Relaxed structures from a DFT study of the aqueous equilibrium [Al(C3H2O4)(H2O)4]⁺ + C3H2O4²⁻ ⇌ [Al(C3H2O4)2(H2O)2]⁻ + 2 H2O; ligand, in any protonation state: malonate

They can include metastable forms and fragments. Learned potentials proposed many of the starting structures.

A dissolved species (1 Al, 6 C, 8 H and 10 O atoms, charge -1, singlet), relaxed in B3LYP-D4 in a continuum of water:
25
pbc="F F F"
Al 0.24 -0.387 0.568
O -1.144 0.855 0.382
C -2.245 0.74 -0.282
O -3.085 1.646 -0.341
C -2.483 -0.558 -1.044
C -2.03 -1.839 -0.357
O -0.897 -1.818 0.27
O -2.723 -2.859 -0.436
H -1.892 -0.481 -1.975
H -3.538 -0.638 -1.327
O 0.784 -0.285 -1.216
C 1.343 0.7 -1.834
O 1.65 0.65 -3.031
C 1.594 1.982 -1.047
C 2.043 1.813 0.398
O 1.474 0.888 1.101
O 2.901 2.568 0.868
H 2.301 2.621 -1.587
H 0.625 2.513 -1.009
O 1.641 -1.767 0.867
O -0.204 -0.529 2.501
H 1.366 -2.62 1.242
H 2.43 -1.489 1.36
H -0.659 -1.337 2.79
H 0.51 -0.37 3.14

A dissolved species (1 Al, 6 C, 10 H and 11 O atoms, charge -1, singlet), relaxed in B3LYP-D4 in a continuum of water:
28
pbc="F F F"
Al -0.713 -0.051 0.462
O -0.614 -1.733 -0.307
C -1.35 -2.264 -1.229
O -1.212 -3.437 -1.591
C -2.389 -1.382 -1.908
C -3.131 -0.389 -1.023
O -2.462 0.209 -0.091
O -4.325 -0.154 -1.235
H -3.106 -2.003 -2.454
H -1.839 -0.778 -2.653
O 4.704 0.835 -1.113
C 3.533 0.843 -0.675
O 2.508 1.13 -1.369
C 3.351 0.472 0.816
C 1.943 0.722 1.285
O 1.08 -0.191 0.998
O 1.644 1.795 1.852
H 4.069 1.057 1.406
H 3.599 -0.596 0.917
O -1.322 -0.959 2.116
O -0.043 0.862 -1.108
O -0.888 1.58 1.49
H 0.965 0.995 -1.182
H 0.039 1.884 1.753
H -1.091 -1.899 2.203
H -0.485 1.667 -1.418
H -1.36 2.329 1.092
H -1.106 -0.543 2.967

A dissolved species (1 Al, 6 C, 8 H and 10 O atoms, charge -1, singlet), relaxed in B3LYP-D4 in a continuum of water:
25
pbc="F F F"
Al -0.416 0.204 0.242
O -1.58 -1.156 -0.218
C -1.63 -1.899 -1.277
O -2.411 -2.85 -1.379
C -0.72 -1.542 -2.444
C 0.677 -1.032 -2.108
O 0.809 -0.259 -1.084
O 1.627 -1.337 -2.839
H -0.652 -2.39 -3.134
H -1.223 -0.719 -2.983
O 0.428 -0.835 1.544
C 1.563 -0.647 2.129
O 2.005 -1.419 2.989
C 2.395 0.557 1.704
C 1.634 1.836 1.383
O 0.518 1.728 0.737
O 2.104 2.93 1.711
H 2.906 0.261 0.769
H 3.169 0.76 2.452
O -1.362 1.408 -1.038
O -1.786 0.696 1.601
H -1.32 2.362 -0.861
H -2.288 1.206 -1.253
H -2.721 0.547 1.383
H -1.727 1.591 1.974

A dissolved species with 12 outer waters (1 Al, 6 C, 32 H and 22 O atoms, charge -1, singlet), relaxed in B3LYP-D4 in a continuum of water:
61
pbc="F F F"
Al 0.389 0.27 0.04
O -0.208 0.921 -1.65
C -1.377 1.333 -1.995
O -1.68 1.572 -3.174
C -2.443 1.497 -0.918
C -1.955 1.852 0.473
O -0.885 1.303 0.903
O -2.612 2.638 1.186
H -3.2 2.212 -1.257
H -2.939 0.514 -0.828
O -0.84 -1.194 -0.057
C -0.806 -2.239 -0.797
O -1.631 -3.166 -0.682
C 0.264 -2.328 -1.875
C 1.638 -1.821 -1.468
O 1.701 -0.739 -0.785
O 2.659 -2.438 -1.818
H -0.073 -1.678 -2.703
H 0.333 -3.351 -2.258
O 1.606 1.744 0.167
O 0.975 -0.403 1.736
H 1.955 -0.42 1.916
H 2.515 1.684 -0.247
H 1.663 2.198 1.054
H 0.465 -0.196 2.573
O 4.652 -1.064 -0.483
H 4.016 -1.622 -0.999
H 5.529 -1.455 -0.612
O -3.069 -3.746 1.606
H -2.555 -3.548 0.787
H -2.542 -4.407 2.078
O -0.605 0.042 3.824
H -1.369 -0.378 3.358
H -0.794 1.006 3.796
O 1.588 2.939 2.556
H 0.662 2.919 2.898
H 2.098 2.414 3.19
O 3.878 1.532 -1.2
H 3.345 1.406 -2.019
H 4.233 0.639 -0.989
O -4.972 3.798 0.344
H -5.353 4.185 1.146
H -4.131 3.378 0.644
O 2.034 1.25 -3.287
H 1.958 2.124 -3.699
H 1.23 1.169 -2.723
O -0.121 0.164 -5.03
H -0.695 0.667 -4.408
H 0.77 0.327 -4.673
O -1.034 2.801 3.469
H -1.38 3.424 4.127
H -1.664 2.822 2.706
O 3.627 -0.458 2.02
H 3.949 -1.111 2.66
H 4.025 -0.724 1.156
O -1.565 -5.505 -2.145
H -1.577 -4.66 -1.637
H -2.31 -6.012 -1.791
O -2.552 -1.057 2.194
H -2.001 -1.019 1.383
H -2.817 -2.002 2.22
